Relaxed structures: I41/amd Sn(101) on Pnma HfSi(001)

4 cells of Sn(101) on 3 of HfSi(001), with [10-1] along [100]; the film is strained by +3.1% and −3.3% in the plane and +0.8% along its normal. The learned potential PET-MAD placed the film on the substrate, for up to three pairs of terminations. DFT then relaxed up to 6 Å on each side of the interface, with the rest of the substrate held and the rest of the film rigid, and the same atoms of each slab alone.

The interface (Hf30Si30Sn40), relaxed in r2SCAN+rVV10:
100
Lattice="0 6.8534 0 -11.2826 0 0 0 0 40.32" pbc="T T F"
Si -8.462 0.242 7.42
Si -4.702 0.242 7.42
Si -0.941 0.242 7.42
Hf -10.345 2.042 7.527
Hf -6.584 2.042 7.527
Hf -2.823 2.042 7.527
Si -8.462 3.749 8.45
Si -4.701 3.749 8.45
Si -0.941 3.749 8.45
Hf -10.344 5.686 8.666
Hf -6.583 5.686 8.666
Hf -2.822 5.686 8.666
Hf -8.463 1.23 10.007
Hf -4.702 1.23 10.007
Hf -0.941 1.23 10.007
Si -10.343 3.162 10.027
Si -6.582 3.162 10.027
Si -2.821 3.162 10.027
Si -10.343 6.571 11.219
Si -6.582 6.571 11.219
Si -2.821 6.571 11.219
Hf -8.462 4.644 11.257
Hf -4.701 4.644 11.257
Hf -0.94 4.644 11.257
Hf -10.342 2.225 12.579
Hf -6.582 2.225 12.579
Hf -2.821 2.225 12.579
Si -8.462 0.294 12.651
Si -4.701 0.294 12.651
Si -0.94 0.294 12.651
Si -8.462 3.721 13.807
Si -4.701 3.721 13.807
Si -0.94 3.721 13.807
Hf -10.342 5.652 13.879
Hf -6.582 5.652 13.879
Hf -2.821 5.652 13.879
Hf -8.462 1.192 15.194
Hf -4.691 1.18 15.183
Hf -0.95 1.18 15.183
Si -10.35 3.122 15.273
Si -6.574 3.122 15.272
Si -2.82 3.13 15.277
Si -10.367 6.552 16.41
Si -6.556 6.553 16.41
Hf -8.461 4.621 16.475
Hf -4.699 4.629 16.494
Hf -0.942 4.629 16.495
Si -2.82 6.557 16.455
Si -8.461 0.257 17.794
Hf -10.376 2.239 17.818
Hf -6.546 2.239 17.818
Hf -2.82 2.243 17.795
Si -4.708 0.297 17.91
Si -0.932 0.297 17.911
Si -8.461 3.642 19.016
Hf -10.306 5.532 19.039
Hf -6.616 5.533 19.038
Si -4.62 3.712 19.07
Si -1.02 3.712 19.069
Hf -2.82 5.756 19.227
Sn -8.459 1.113 20.325
Sn -2.82 1.692 20.689
Sn -5.217 0.004 21.185
Sn -0.425 0.001 21.185
Sn -10.837 3.011 21.251
Sn -6.088 3.018 21.251
Sn -8.466 5.039 21.661
Sn -2.822 5.143 22.162
Sn -2.822 2.548 23.483
Sn -8.463 2.764 23.828
Sn -11.271 6.081 23.908
Sn -5.656 6.082 23.907
Sn -8.464 6.744 24.532
Sn -5.543 3.239 24.564
Sn -0.103 3.238 24.564
Sn -2.822 6.687 24.777
Sn -5.642 0.849 26.556
Sn -0.001 0.849 26.556
Sn -8.463 4.275 26.556
Sn -2.822 4.275 26.556
Sn -8.464 1.383 27.494
Sn -2.823 1.383 27.494
Sn -5.644 4.809 27.494
Sn -0.002 4.809 27.494
Sn -5.643 2.444 29.363
Sn -0.001 2.444 29.363
Sn -8.463 5.871 29.363
Sn -2.822 5.871 29.363
Sn -8.462 2.977 30.351
Sn -2.821 2.977 30.351
Sn -5.641 6.404 30.351
Sn 0 6.404 30.351
Sn -8.463 0.434 32.141
Sn -2.822 0.434 32.141
Sn -5.642 3.861 32.141
Sn -0.001 3.861 32.141
Sn -5.645 1.037 33.041
Sn -0.004 1.037 33.041
Sn -8.466 4.464 33.041
Sn -2.825 4.464 33.041

The strained slab of I41/amd Sn(101) alone (Sn40), relaxed in r2SCAN+rVV10:
40
Lattice="0 6.8534 0 -11.2826 0 0 0 0 25.6" pbc="T T F"
Sn -8.465 0.968 6.689
Sn -2.823 0.966 6.676
Sn -5.644 4.393 6.682
Sn -0.003 4.393 6.684
Sn -5.642 1.583 7.654
Sn -0.005 1.583 7.653
Sn -8.464 5.008 7.652
Sn -2.823 5.013 7.656
Sn -8.463 2.485 9.392
Sn -2.822 2.481 9.383
Sn -5.642 5.909 9.387
Sn -0.002 5.91 9.388
Sn -5.641 3.054 10.472
Sn -0.003 3.054 10.471
Sn -8.463 6.48 10.469
Sn -2.822 6.481 10.474
Sn -11.281 0.658 12.34
Sn -5.639 0.658 12.34
Sn -8.46 4.085 12.34
Sn -2.819 4.085 12.34
Sn -8.461 1.193 13.278
Sn -2.82 1.193 13.278
Sn -5.641 4.619 13.278
Sn 0 4.619 13.278
Sn -11.281 2.254 15.147
Sn -5.64 2.254 15.147
Sn -8.46 5.681 15.147
Sn -2.819 5.681 15.147
Sn -8.459 2.787 16.136
Sn -2.818 2.787 16.136
Sn -11.28 6.213 16.136
Sn -5.638 6.213 16.136
Sn -8.46 0.244 17.926
Sn -2.819 0.244 17.926
Sn -11.281 3.671 17.926
Sn -5.64 3.671 17.926
Sn -5.643 0.847 18.825
Sn -0.001 0.847 18.825
Sn -8.463 4.273 18.825
Sn -2.822 4.273 18.825
